Relaxed structures from a DFT study of an O vacancy near the interface of Al2SiO5 on GaN(0001)

They can include metastable forms and reference structures, such as a clean host or a free molecule. Learned potentials proposed many of the starting structures, and made any amorphous part.

A reaction's end (Al30Ga75H5N75O75Si15, charge +1), relaxed in r2SCAN:
275
Lattice="11.4785 0 0 -0.4415 11.47 0 0.5053 -0.5656 23.5528" pbc="T T T"
N 3.588 0.926 0.036
N 7.239 8.612 0.046
N 0.994 10.138 0.041
N 0.471 1.665 0.065
N 2.702 3.964 0.086
N 8.078 5.554 0.077
N 10.282 7.847 0.061
N 9.381 10.875 0.082
Ga 8.456 0.725 0.503
Ga 5.386 1.498 0.498
Ga 3.643 7.532 0.549
Ga 7.572 3.737 0.558
Ga 4.515 4.517 0.579
Ga 1.423 5.295 0.637
Ga 9.876 6.009 0.619
Ga 6.699 6.829 0.629
Ga 5.851 9.837 0.573
Ga 2.815 10.558 0.602
Ga 2.247 2.195 0.697
Ga 10.689 3.002 0.661
Ga 0.586 8.331 0.657
Ga 8.939 9.082 0.729
Ga -0.331 11.381 0.724
N 8.47 0.686 2.487
N 5.399 1.445 2.482
N 7.599 3.738 2.523
N 3.621 7.556 2.542
N 5.85 9.879 2.538
N 2.294 2.19 2.623
N 10.69 2.977 2.605
N 4.516 4.495 2.553
N 1.43 5.29 2.589
N 9.828 6.036 2.577
N 6.726 6.807 2.587
N 0.564 8.328 2.592
N 8.949 9.097 2.646
N 2.759 10.615 2.564
N -0.345 11.376 2.642
Ga 6.716 0.186 3.179
Ga 3.649 0.923 3.203
Ga 8.91 2.465 3.184
Ga 5.836 3.226 3.172
Ga 2.757 3.995 3.202
Ga 11.144 4.764 3.225
Ga 8.048 5.522 3.191
Ga 4.951 6.282 3.18
Ga 1.887 7.058 3.238
Ga 10.277 7.812 3.239
Ga 7.158 8.589 3.213
Ga 4.082 9.336 3.184
Ga 1.004 10.111 3.24
Ga 9.35 10.896 3.232
Ga 0.53 1.698 3.259
N 6.721 0.178 5.147
N 8.923 2.458 5.144
N 5.838 3.224 5.136
N 4.952 6.279 5.143
N 3.637 0.926 5.166
N 0.537 1.69 5.208
N 2.751 3.984 5.166
N 11.145 4.752 5.175
N 8.051 5.515 5.152
N 1.873 7.055 5.186
N 10.271 7.821 5.189
N 7.158 8.584 5.17
N 4.075 9.342 5.152
N 0.989 10.115 5.191
N 9.363 10.887 5.181
Ga 11.574 -0.098 5.834
Ga 8.482 0.686 5.808
Ga 5.396 1.452 5.795
Ga 2.313 2.203 5.813
Ga 10.683 2.97 5.8
Ga 7.6 3.73 5.785
Ga 4.519 4.5 5.789
Ga 1.436 5.264 5.8
Ga 9.817 6.029 5.791
Ga 6.713 6.787 5.778
Ga 3.65 7.556 5.8
Ga 0.56 8.334 5.83
Ga 8.927 9.093 5.798
Ga 5.832 9.86 5.795
Ga 2.757 10.612 5.819
N 7.603 3.722 7.746
N 9.828 6.028 7.742
N 6.711 6.777 7.735
N 11.564 -0.108 7.806
N 8.492 0.683 7.767
N 5.385 1.46 7.754
N 2.301 2.194 7.787
N 10.685 2.966 7.76
N 4.516 4.496 7.754
N 1.439 5.263 7.753
N 3.653 7.545 7.751
N 0.575 8.346 7.788
N 8.932 9.086 7.756
N 5.828 9.856 7.758
N 2.747 10.605 7.788
Ga 8.051 5.513 8.345
Ga 6.713 0.185 8.357
Ga 3.636 0.913 8.408
Ga 0.518 1.686 8.392
Ga 8.925 2.467 8.414
Ga 5.84 3.24 8.409
Ga 2.758 3.992 8.392
Ga 11.155 4.748 8.36
Ga 4.953 6.269 8.417
Ga 1.896 7.045 8.392
Ga 10.278 7.82 8.362
Ga 7.16 8.559 8.358
Ga 4.064 9.314 8.42
Ga 9.344 10.859 8.431
Ga 0.991 10.127 8.472
N 6.695 0.204 10.296
N 11.172 4.743 10.323
N 8.078 5.518 10.281
N 1.909 7.039 10.331
N 10.315 7.815 10.305
N 7.149 8.539 10.303
N 3.625 0.906 10.382
N 0.493 1.678 10.363
N 8.934 2.472 10.394
N 5.842 3.252 10.382
N 2.746 3.987 10.366
N 4.954 6.243 10.393
N 4.06 9.283 10.378
N 9.297 10.848 10.419
N 0.978 10.159 10.502
Ga 9.844 6.039 10.83
Ga 5.839 9.849 10.848
Ga 5.386 1.455 10.94
Ga 2.273 2.191 10.878
Ga 6.731 6.755 10.918
Ga 0.593 8.307 10.945
Ga 11.479 -0.078 11.039
Ga 8.419 0.698 10.989
Ga 10.695 2.993 10.975
Ga 7.616 3.774 11.031
Ga 1.444 5.285 10.952
Ga 8.911 9.008 11.004
Ga 4.498 4.487 11.05
Ga 3.648 7.511 11.125
Ga 2.816 10.584 11.113
H 8.988 8.659 12.491
H 7.691 3.907 12.605
O 6.01 10.187 12.603
O 2.174 2.106 12.748
O 9.88 5.788 12.718
O 5.315 1.635 12.835
O 6.894 6.439 12.756
O 1.003 8.147 12.759
O 11.053 0.376 12.906
O 8.229 0.924 12.896
O 11.063 3.169 12.893
O 4.178 4.121 12.93
O 1.239 5.426 12.864
O 3.614 7.082 12.918
O 3.329 10.449 12.885
Al 0.569 1.786 13.521
Al 11.186 4.839 13.477
Al 3.773 2.248 13.61
Al 8.35 5.759 13.589
Al 6.735 1.273 13.819
Al 2.178 6.654 13.789
Al 9.521 0.146 13.894
Si 6.46 9.957 14.078
O 8.118 10.046 14.075
Si 0.576 8.796 14.176
Al 6.305 7.04 14.375
O 10.512 8.909 14.424
O 1.35 10.18 14.437
Si 2.865 10.799 14.369
Si 4.273 4.74 14.46
O 3.378 0.898 14.657
O 8.114 7.151 14.723
O 8.715 4.551 14.798
O 5.892 8.652 14.784
O 5.543 5.583 14.884
O 6.428 -0.181 14.951
O 7.009 2.476 14.989
Al 8.907 8.695 14.953
O 4.047 3.238 15.147
O 2.951 5.511 15.1
O 1.149 7.518 15.087
O 0.714 1.712 15.199
O 11.183 5.231 15.255
O 9.625 0.747 15.47
O 3.6 10.308 15.824
Si 9.728 4.755 15.986
Al 0.104 6.729 16.449
Si 6.65 2.494 16.529
O 8.78 9.373 16.483
Al 5.609 -0.329 16.627
Al 1.061 0.81 16.57
O 5.297 1.532 16.777
Al 3.579 2.423 16.77
O 10.073 3.349 16.77
O 0.769 10.563 16.848
O 1.794 3.502 16.936
O 9.671 6.107 16.927
Al 9.48 1.423 17.011
Al 2.797 5.059 16.972
O 6.596 3.934 17.189
O 2.679 0.974 17.31
O 1.467 6.17 17.429
O 11.162 8.132 17.403
Al 2.664 10.638 17.389
O 7.738 1.629 17.459
Al 11.706 3.246 17.628
O 3.889 6.617 17.679
O 6.712 6.789 17.662
O 6.531 10.199 17.656
O 4.011 3.893 17.762
O 11.303 1.4 17.853
Si 8.15 9.773 17.858
Si 0.385 9.422 17.959
Al 8.413 6.745 18.226
O 2.025 9.06 18.187
O 4.219 10.838 18.194
O 9.318 -0.207 18.3
Si 5.335 6.919 18.482
Al 2.412 7.327 18.456
Al 5.574 4.102 18.593
O 8.372 8.474 18.811
O 11.287 4.13 19.054
O 5.007 8.338 19.201
Al 5.452 10.091 19.193
O 11.217 10.212 19.173
Al 10.749 0.186 19.258
O 9.162 2.549 19.345
O 8.812 5.319 19.259
Al 7.544 1.724 19.351
O 5.413 5.618 19.525
O 6.208 2.819 19.61
Si 9.757 4.087 19.614
O 7.07 0.072 19.933
O 2.063 6.962 20.057
O 10.686 0.919 20.907
O 5.343 10.026 21.069
O 10.139 3.789 21.237
O 1.732 -0.376 21.291
O 7.684 1.975 21.305
O 1.419 2.573 21.309
O 2.331 4.731 21.315
O 9.383 7.32 21.287
O 6.351 7.517 21.343
O 8.039 9.871 21.331
O 4.618 2.619 21.399
O 0.234 8.642 21.445
O 2.929 9.044 21.363
Si 6.25 2.936 21.501
O 6.701 4.481 21.48
Al 5.682 5.887 21.501
O 0.256 6.011 21.461
Si 2.436 6.358 21.499
O 4.064 6.69 21.489
Si 6.745 10.807 21.469
Al 9.445 2.139 21.562
Al 0.463 4.234 21.598
Al 4.609 8.451 21.563
Al 7.929 8.154 21.7
Al 0.838 0.995 21.764
Al 3.058 3.207 21.792
Si 1.517 9.59 21.817
Si 10.867 7.313 21.854
H 4.041 0.358 22.568
H 8.542 5.004 22.609
H 9.892 10.23 22.615
N 7.175 -0.337 23.247
N 9.468 1.936 23.443
N 6.324 2.691 23.405
N 2.32 6.523 23.369
N 11.691 4.168 23.523
N 5.48 5.719 23.525
N 4.63 8.741 23.508

A reaction's end (Al30Ga75H5N75O75Si15, charge +1), relaxed in r2SCAN:
275
Lattice="11.4785 0 0 -0.4415 11.47 0 0.5053 -0.5656 23.5528" pbc="T T T"
N 3.591 0.913 0.027
N 7.239 8.6 0.045
N 0.992 10.122 0.039
N 0.475 1.653 0.067
N 2.705 3.951 0.077
N 8.08 5.54 0.072
N 10.28 7.832 0.053
N 9.382 10.859 0.082
Ga 8.458 0.702 0.521
Ga 5.388 1.489 0.492
Ga 3.642 7.52 0.549
Ga 7.571 3.73 0.573
Ga 4.519 4.504 0.571
Ga 1.42 5.28 0.628
Ga 9.878 5.995 0.616
Ga 6.701 6.816 0.629
Ga 5.848 9.82 0.576
Ga 2.814 10.545 0.599
Ga 2.252 2.183 0.694
Ga 10.703 2.991 0.678
Ga 0.582 8.316 0.656
Ga 8.94 9.066 0.73
Ga -0.33 11.366 0.726
N 8.473 0.67 2.494
N 5.402 1.433 2.474
N 7.6 3.728 2.528
N 4.517 4.483 2.545
N 3.621 7.543 2.538
N 5.85 9.865 2.537
N 2.297 2.178 2.617
N 10.696 2.966 2.613
N 1.428 5.278 2.58
N 9.829 6.022 2.573
N 6.728 6.795 2.583
N 0.563 8.315 2.59
N 8.951 9.081 2.647
N 2.759 10.602 2.559
N -0.343 11.363 2.641
Ga 6.715 0.172 3.18
Ga 3.65 0.91 3.199
Ga 8.912 2.452 3.188
Ga 5.834 3.213 3.173
Ga 2.757 3.984 3.197
Ga 11.145 4.756 3.232
Ga 8.05 5.513 3.196
Ga 4.954 6.271 3.18
Ga 1.887 7.045 3.237
Ga 10.277 7.796 3.245
Ga 7.159 8.575 3.219
Ga 4.082 9.324 3.185
Ga 1.005 10.097 3.242
Ga 9.354 10.879 3.238
Ga 0.534 1.683 3.262
N 6.724 0.164 5.142
N 8.926 2.445 5.142
N 5.837 3.212 5.129
N 4.957 6.272 5.141
N 4.077 9.332 5.149
N 3.636 0.912 5.159
N 0.539 1.677 5.206
N 2.749 3.974 5.158
N 11.143 4.745 5.179
N 8.053 5.505 5.152
N 1.875 7.045 5.185
N 10.27 7.805 5.196
N 7.161 8.569 5.173
N 0.99 10.101 5.191
N 9.367 10.871 5.183
Ga 11.576 -0.11 5.838
Ga 8.486 0.673 5.809
Ga 5.396 1.438 5.787
Ga 2.314 2.192 5.81
Ga 10.687 2.959 5.801
Ga 7.601 3.719 5.78
Ga 4.518 4.492 5.781
Ga 1.436 5.255 5.801
Ga 9.812 6.016 5.809
Ga 6.719 6.773 5.793
Ga 3.652 7.547 5.801
Ga 0.56 8.322 5.836
Ga 8.928 9.08 5.808
Ga 5.835 9.847 5.798
Ga 2.758 10.599 5.821
N 5.384 1.442 7.736
N 7.602 3.707 7.728
N 4.513 4.494 7.735
N 11.568 -0.118 7.807
N 8.5 0.67 7.761
N 2.302 2.184 7.78
N 10.692 2.959 7.754
N 1.438 5.259 7.753
N 9.816 6.012 7.765
N 6.721 6.76 7.753
N 3.656 7.542 7.752
N 0.57 8.335 7.795
N 8.933 9.073 7.764
N 5.833 9.843 7.756
N 2.747 10.592 7.789
Ga 6.718 0.176 8.349
Ga 3.638 0.903 8.4
Ga 0.52 1.677 8.394
Ga 8.925 2.463 8.409
Ga 5.837 3.23 8.387
Ga 2.76 3.983 8.379
Ga 11.157 4.738 8.364
Ga 8.041 5.472 8.387
Ga 4.955 6.261 8.414
Ga 1.9 7.042 8.393
Ga 10.274 7.806 8.377
Ga 7.16 8.55 8.374
Ga 4.073 9.31 8.428
Ga 9.349 10.847 8.435
Ga 0.991 10.118 8.479
N 6.707 0.206 10.281
N 5.809 3.24 10.32
N 2.742 3.984 10.349
N 11.178 4.737 10.332
N 8.061 5.452 10.342
N 1.918 7.044 10.335
N 10.31 7.794 10.324
N 7.147 8.53 10.319
N 3.618 0.892 10.373
N 0.501 1.671 10.367
N 8.948 2.466 10.358
N 4.956 6.242 10.39
N 4.073 9.287 10.386
N 9.311 10.825 10.427
N 0.977 10.149 10.51
Ga 9.83 6.012 10.827
Ga 5.376 1.45 10.904
Ga 2.281 2.189 10.87
Ga 1.456 5.285 10.936
Ga 6.736 6.737 10.917
Ga 5.85 9.861 10.889
Ga 8.447 0.695 10.951
Ga 10.689 2.981 10.963
Ga 4.503 4.477 11.014
Ga 0.593 8.3 10.951
Ga 8.907 8.994 11.026
Ga 11.483 -0.08 11.06
Ga 3.663 7.516 11.121
Ga 2.817 10.578 11.115
Ga 7.572 3.697 11.201
H 8.969 8.623 12.515
O 6.034 10.289 12.609
O 2.203 2.134 12.743
O 9.892 5.784 12.739
O 5.37 1.755 12.809
O 6.926 6.466 12.768
O 1.016 8.164 12.775
O 11.074 0.398 12.928
O 8.325 1.054 12.851
O 11.078 3.182 12.898
O 4.185 4.186 12.903
O 1.272 5.457 12.854
O 3.64 7.125 12.926
O 3.332 10.489 12.886
Al 7.039 2.216 13.23
Al 11.233 4.852 13.444
Al 0.602 1.801 13.517
Al 3.814 2.273 13.598
Al 8.397 5.927 13.616
Al 2.182 6.718 13.771
Al 9.511 0.247 13.923
Si 6.457 10.139 14.109
O 8.145 10.159 14.056
Si 0.579 8.841 14.183
Al 6.286 7.129 14.349
Si 4.27 4.808 14.427
O 10.515 8.91 14.443
O 1.34 10.236 14.42
Si 2.872 10.841 14.37
O 3.389 0.942 14.659
O 5.929 8.746 14.731
O 8.618 4.624 14.849
O 8.118 7.245 14.756
O 5.546 5.647 14.866
O 7.134 2.689 14.976
H 7.733 3.568 14.967
Al 8.889 8.813 14.952
O 6.483 -0.151 15.117
O 4.083 3.295 15.114
O 2.951 5.56 15.088
O 1.166 7.568 15.098
O 0.743 1.752 15.2
O 11.138 5.287 15.21
O 9.65 0.862 15.499
O 3.568 10.32 15.826
Si 9.739 4.811 16
Al 0.117 6.788 16.44
Al 1.045 0.802 16.55
O 8.798 9.471 16.495
Al 5.617 -0.352 16.619
Si 6.607 2.456 16.55
O 5.255 1.56 16.708
Al 3.537 2.453 16.712
O 10.082 3.396 16.729
O 0.764 10.563 16.846
O 1.812 3.541 16.883
O 9.67 6.15 16.926
Al 2.814 5.098 16.954
Al 9.467 1.43 17.087
O 6.6 3.914 17.167
O 2.661 0.996 17.297
O 7.683 1.573 17.422
O 1.469 6.194 17.415
O 11.162 8.151 17.433
Al 2.661 10.664 17.387
Al 0.249 3.252 17.574
O 4.015 3.907 17.733
O 3.887 6.63 17.678
O 6.716 6.795 17.701
O 6.539 10.163 17.741
O 11.316 1.415 17.841
Si 8.159 9.784 17.888
Si 0.388 9.444 17.977
Al 8.423 6.748 18.25
O 2.027 9.084 18.208
O 4.224 10.859 18.19
O 9.307 -0.174 18.343
Si 5.326 6.92 18.502
Al 2.41 7.345 18.462
Al 5.567 4.102 18.58
O 8.424 8.47 18.808
O 11.308 4.118 19.012
O 9.183 2.525 19.162
O 8.827 5.286 19.232
O 4.969 8.331 19.229
Al 5.432 10.089 19.209
O 11.22 10.245 19.182
Al 10.759 0.22 19.269
Al 7.562 1.718 19.353
O 5.396 5.606 19.526
O 6.228 2.825 19.59
Si 9.774 4.044 19.554
O 7.051 0.1 19.978
O 2.056 6.948 20.056
O 10.688 0.929 20.924
O 5.335 10.018 21.076
O 10.145 3.73 21.177
O 1.732 -0.392 21.294
O 7.748 2.04 21.264
O 1.436 2.557 21.299
O 2.326 4.722 21.309
O 9.373 7.306 21.28
O 6.349 7.509 21.335
O 8.031 9.855 21.322
O 4.64 2.652 21.379
O 0.227 5.984 21.443
O 0.231 8.623 21.438
O 2.924 9.026 21.362
Si 6.275 2.954 21.487
O 6.723 4.496 21.471
Al 5.682 5.881 21.505
Si 2.442 6.348 21.496
O 4.065 6.677 21.487
Si 6.741 10.791 21.478
Al 9.474 2.122 21.64
Al 0.465 4.216 21.579
Al 4.606 8.438 21.553
Al 7.926 8.142 21.703
Al 0.853 0.986 21.769
Al 3.068 3.204 21.782
Si 10.859 7.294 21.845
Si 1.512 9.572 21.817
H 4.043 0.34 22.559
H 8.536 4.988 22.604
H 9.892 10.216 22.615
N 7.181 -0.344 23.246
N 6.337 2.68 23.385
N 2.316 6.51 23.362
N 9.472 1.921 23.485
N 11.686 4.149 23.507
N 5.481 5.708 23.52
N 4.63 8.728 23.503

A reaction's end (Al30Ga75H5N75O75Si15, charge +1), relaxed in HSE06:
275
Lattice="11.4785 0 0 -0.4415 11.47 0 0.5053 -0.5656 23.5528" pbc="T T T"
N 3.583 0.929 0.046
N 0.467 1.667 0.074
N 2.699 3.966 0.101
N 8.073 5.555 0.088
N 10.279 7.85 0.077
N 7.234 8.61 0.063
N 0.99 10.141 0.056
N 9.375 10.875 0.09
Ga 8.453 0.729 0.501
Ga 5.382 1.499 0.501
Ga 7.571 3.736 0.557
Ga 4.513 4.518 0.586
Ga 1.422 5.3 0.646
Ga 9.87 6.012 0.632
Ga 6.693 6.828 0.64
Ga 3.637 7.536 0.555
Ga 5.848 9.839 0.579
Ga 2.81 10.563 0.613
Ga 2.242 2.197 0.706
Ga 10.684 3.003 0.662
Ga 0.583 8.334 0.668
Ga 8.934 9.085 0.739
Ga -0.338 11.384 0.731
N 8.467 0.69 2.487
N 5.397 1.446 2.486
N 7.597 3.739 2.525
N 3.617 7.559 2.548
N 5.847 9.882 2.544
N 2.291 2.192 2.631
N 10.686 2.978 2.606
N 4.513 4.496 2.559
N 1.427 5.293 2.596
N 9.824 6.038 2.587
N 6.722 6.808 2.596
N 0.561 8.331 2.601
N 2.756 10.618 2.572
N -0.349 11.379 2.648
N 8.945 9.099 2.654
Ga 6.713 0.189 3.181
Ga 3.646 0.926 3.207
Ga 8.906 2.466 3.185
Ga 5.833 3.227 3.174
Ga 2.754 3.997 3.206
Ga 11.142 4.765 3.227
Ga 8.044 5.522 3.195
Ga 4.947 6.283 3.184
Ga 1.884 7.061 3.243
Ga 10.273 7.815 3.244
Ga 7.154 8.591 3.217
Ga 4.079 9.338 3.188
Ga 1 10.114 3.245
Ga 9.346 10.899 3.234
Ga 0.526 1.7 3.262
N 6.718 0.18 5.148
N 8.92 2.459 5.145
N 5.836 3.225 5.137
N 4.949 6.28 5.146
N 3.635 0.928 5.169
N 0.534 1.692 5.21
N 2.749 3.986 5.168
N 11.142 4.753 5.176
N 8.048 5.516 5.155
N 1.871 7.057 5.19
N 10.268 7.823 5.193
N 7.155 8.586 5.173
N 4.072 9.345 5.155
N 0.986 10.117 5.194
N 9.36 10.889 5.183
Ga 11.57 -0.095 5.834
Ga 8.479 0.688 5.808
Ga 5.393 1.454 5.795
Ga 2.31 2.205 5.813
Ga 10.68 2.971 5.799
Ga 7.597 3.73 5.784
Ga 4.517 4.501 5.789
Ga 1.433 5.265 5.798
Ga 9.815 6.03 5.789
Ga 6.71 6.789 5.778
Ga 3.647 7.558 5.8
Ga 0.558 8.336 5.829
Ga 8.924 9.096 5.798
Ga 5.829 9.862 5.795
Ga 2.755 10.614 5.82
N 7.601 3.722 7.744
N 9.826 6.029 7.739
N 6.708 6.779 7.734
N 11.561 -0.106 7.804
N 8.489 0.685 7.765
N 5.383 1.461 7.753
N 2.3 2.196 7.786
N 10.683 2.967 7.757
N 4.515 4.496 7.753
N 1.437 5.263 7.75
N 3.651 7.548 7.75
N 0.572 8.348 7.786
N 8.928 9.088 7.755
N 5.825 9.859 7.757
N 2.745 10.608 7.788
Ga 8.049 5.515 8.337
Ga 6.71 0.187 8.354
Ga 3.635 0.916 8.406
Ga 0.517 1.688 8.387
Ga 8.924 2.468 8.409
Ga 5.838 3.241 8.406
Ga 2.756 3.993 8.388
Ga 11.153 4.749 8.354
Ga 4.951 6.27 8.413
Ga 1.893 7.047 8.385
Ga 10.275 7.821 8.356
Ga 7.156 8.562 8.354
Ga 4.062 9.316 8.417
Ga 9.341 10.862 8.426
Ga 0.988 10.129 8.467
N 6.694 0.207 10.292
N 11.17 4.743 10.315
N 8.078 5.52 10.272
N 1.905 7.04 10.322
N 10.314 7.814 10.297
N 7.143 8.541 10.298
N 3.626 0.91 10.379
N 0.494 1.681 10.357
N 8.936 2.473 10.388
N 5.841 3.252 10.379
N 2.744 3.988 10.361
N 4.953 6.242 10.388
N 4.058 9.283 10.375
N 9.295 10.852 10.413
N 0.975 10.162 10.494
Ga 9.843 6.039 10.82
Ga 5.836 9.852 10.845
Ga 5.386 1.456 10.941
Ga 2.274 2.192 10.875
Ga 1.441 5.287 10.943
Ga 6.731 6.755 10.909
Ga 0.591 8.31 10.935
Ga 11.478 -0.074 11.03
Ga 8.418 0.701 10.981
Ga 10.697 2.994 10.969
Ga 7.617 3.776 11.017
Ga 4.495 4.486 11.045
Ga 8.909 9.008 10.989
Ga 3.642 7.508 11.113
Ga 2.812 10.587 11.104
H 8.986 8.651 12.482
H 7.7 3.91 12.598
O 6.004 10.203 12.599
O 2.176 2.105 12.744
O 9.879 5.78 12.706
O 6.902 6.433 12.743
O 0.997 8.15 12.746
O 5.321 1.637 12.839
O 11.053 0.383 12.897
O 8.228 0.927 12.889
O 11.07 3.169 12.885
O 4.176 4.114 12.926
O 1.231 5.426 12.853
O 3.601 7.073 12.902
O 3.314 10.463 12.878
Al 0.571 1.787 13.516
Al 11.181 4.837 13.469
Al 3.774 2.243 13.608
Al 8.354 5.75 13.577
Al 6.739 1.27 13.823
Al 2.177 6.64 13.779
Al 9.522 0.152 13.882
O 8.126 10.046 14.05
Si 6.47 9.96 14.064
Si 0.579 8.784 14.168
Al 6.316 7.035 14.357
O 10.517 8.899 14.418
O 1.361 10.157 14.446
Si 2.863 10.799 14.366
Si 4.276 4.735 14.452
O 3.367 0.896 14.656
O 8.12 7.146 14.704
O 8.728 4.553 14.79
O 5.908 8.647 14.757
O 5.542 5.585 14.862
Al 8.908 8.692 14.93
O 6.44 -0.19 14.951
O 7.025 2.458 15.004
O 4.057 3.233 15.142
O 2.956 5.501 15.094
O 1.148 7.501 15.068
O 0.708 1.701 15.193
O 11.187 5.228 15.247
O 9.617 0.746 15.458
O 3.611 10.314 15.816
Si 9.738 4.755 15.978
Al 0.111 6.728 16.441
Si 6.663 2.483 16.541
O 8.758 9.368 16.457
Al 5.618 -0.337 16.623
Al 1.084 0.823 16.569
O 5.313 1.521 16.779
Al 3.599 2.42 16.764
O 10.075 3.35 16.766
O 1.793 3.497 16.93
O 9.683 6.104 16.92
O 0.798 10.577 16.854
Al 9.487 1.404 17.002
Al 2.797 5.049 16.966
O 6.586 3.92 17.197
O 2.699 0.98 17.309
O 1.474 6.169 17.421
O 11.18 8.144 17.377
Al 2.676 10.639 17.38
O 7.758 1.639 17.482
Al 11.703 3.243 17.617
O 3.893 6.606 17.685
O 6.717 6.767 17.68
O 6.54 10.201 17.663
O 11.305 1.397 17.843
O 4.009 3.886 17.759
Si 8.158 9.766 17.843
Si 0.405 9.425 17.947
Al 8.42 6.736 18.22
O 2.038 9.053 18.175
O 4.231 10.827 18.186
O 9.336 -0.22 18.282
Si 5.337 6.907 18.49
Al 2.419 7.319 18.456
Al 5.567 4.096 18.599
O 8.389 8.466 18.787
O 11.291 4.121 19.043
O 5.018 8.331 19.192
Al 5.459 10.08 19.191
O 11.235 10.213 19.16
Al 10.76 0.181 19.25
O 8.834 5.32 19.256
Al 7.543 1.73 19.374
O 9.164 2.552 19.391
O 5.402 5.61 19.533
O 6.202 2.819 19.623
Si 9.774 4.09 19.617
O 7.079 0.071 19.949
O 2.067 6.961 20.057
O 10.695 0.92 20.897
O 5.34 10.018 21.063
O 10.159 3.803 21.24
O 1.729 -0.376 21.31
O 7.677 1.985 21.317
O 1.422 2.579 21.331
O 2.325 4.736 21.334
O 9.385 7.32 21.31
O 8.027 9.853 21.343
O 4.614 2.634 21.41
O 6.341 7.514 21.362
O 2.921 9.039 21.386
Al 9.447 2.15 21.541
Si 6.244 2.943 21.512
O 6.688 4.487 21.492
Al 5.667 5.888 21.517
O 0.281 6.029 21.485
Si 2.419 6.366 21.508
O 4.051 6.693 21.502
O 0.23 8.649 21.465
Si 6.741 10.794 21.474
Al 0.471 4.242 21.626
Al 4.602 8.451 21.583
Al 7.922 8.142 21.721
Al 0.837 1 21.771
Al 3.056 3.216 21.809
Si 1.513 9.593 21.836
Si 10.869 7.32 21.874
H 4.033 0.361 22.581
H 8.538 5.008 22.622
H 9.889 10.227 22.627
N 7.171 -0.339 23.249
N 9.466 1.939 23.432
N 6.32 2.692 23.412
N 2.317 6.528 23.382
N 11.687 4.175 23.541
N 5.474 5.721 23.538
N 4.626 8.747 23.522
